Relaxed surfaces of BaSrZrWO4N2 (Cc)

Miller indices refer to the conventional cell with roughly a = 4.1 Å, b = 34.1 Å, c = 4.2 Å, beta = 90.2°. A slab's termination, or an adsorbate's site, needn't be the most stable one. Unless it was free, the lattice is the bulk crystal's, which may come from another functional.

A (010) slab (2 Ba, 4 N, 8 O, 2 Sr, 2 W and 2 Zr atoms), relaxed in r2SCAN+rVV10:
20
Lattice="4.0762 0 0 0.041 4.1222 0 0 0 30.2707" pbc="T T F"
O 0.123 3.228 7.93
Ba 1.99 1 7.98
N 0.066 1.168 9.909
W 3.974 2.986 9.854
N 2.151 3.185 9.873
Sr 2.034 0.94 11.812
O 0.127 3.309 11.806
O 2.138 3.024 13.537
Zr 0.086 3.093 13.875
O 0.086 1.028 14.213
O 0.106 3.089 16.057
Zr 0.066 1.032 16.396
O 2.118 0.962 16.734
O 0.106 1.248 18.465
Sr 2.055 3.001 18.459
W 3.953 0.925 20.417
N 2.13 1.124 20.398
N 0.087 3.229 20.362
O 0.102 1.167 22.34
Ba 2.01 3.061 22.29

A (010) slab (4 Ba, 8 N, 16 O, 4 Sr, 4 W and 4 Zr atoms), relaxed in r2SCAN+rVV10 with the first 22 atoms held:
40
Lattice="4.0762 0 0 0.041 4.1222 0 0 0 47.4296" pbc="T T F"
O 0.087 1.029 14.217
O 0.107 3.09 16.054
Zr 0.066 1.033 16.397
O 2.119 0.963 16.742
O 0.108 1.249 18.47
Sr 2.053 3.004 18.478
W 3.951 0.922 20.412
N 2.132 1.115 20.402
N 0.08 3.23 20.365
Ba 2.031 3.086 22.317
O 0.087 1.147 22.371
Ba 4.049 1.025 25.113
O 2.146 3.208 25.059
W 1.933 2.983 27.018
N 0.114 3.176 27.027
N 2.097 1.169 27.065
Sr 4.07 0.943 28.951
O 2.167 3.31 28.959
O 0.102 3.024 30.687
Zr 2.125 3.094 31.032
O 2.125 1.029 31.376
O 2.146 3.09 33.213
O 0.123 3.231 7.926
Ba 1.99 1.003 7.975
W 3.974 2.988 9.85
N 0.064 1.17 9.902
N 2.151 3.184 9.869
Sr 2.035 0.941 11.806
O 0.127 3.314 11.802
O 2.139 3.023 13.532
Zr 0.088 3.094 13.873
Zr 2.105 1.033 33.557
O 0.081 0.962 33.898
O 2.145 1.253 35.628
Sr 4.094 3.002 35.624
N 2.123 3.231 37.527
W 1.916 0.927 37.58
N 0.093 1.123 37.561
O 2.141 1.17 39.503
Ba 4.049 3.064 39.455
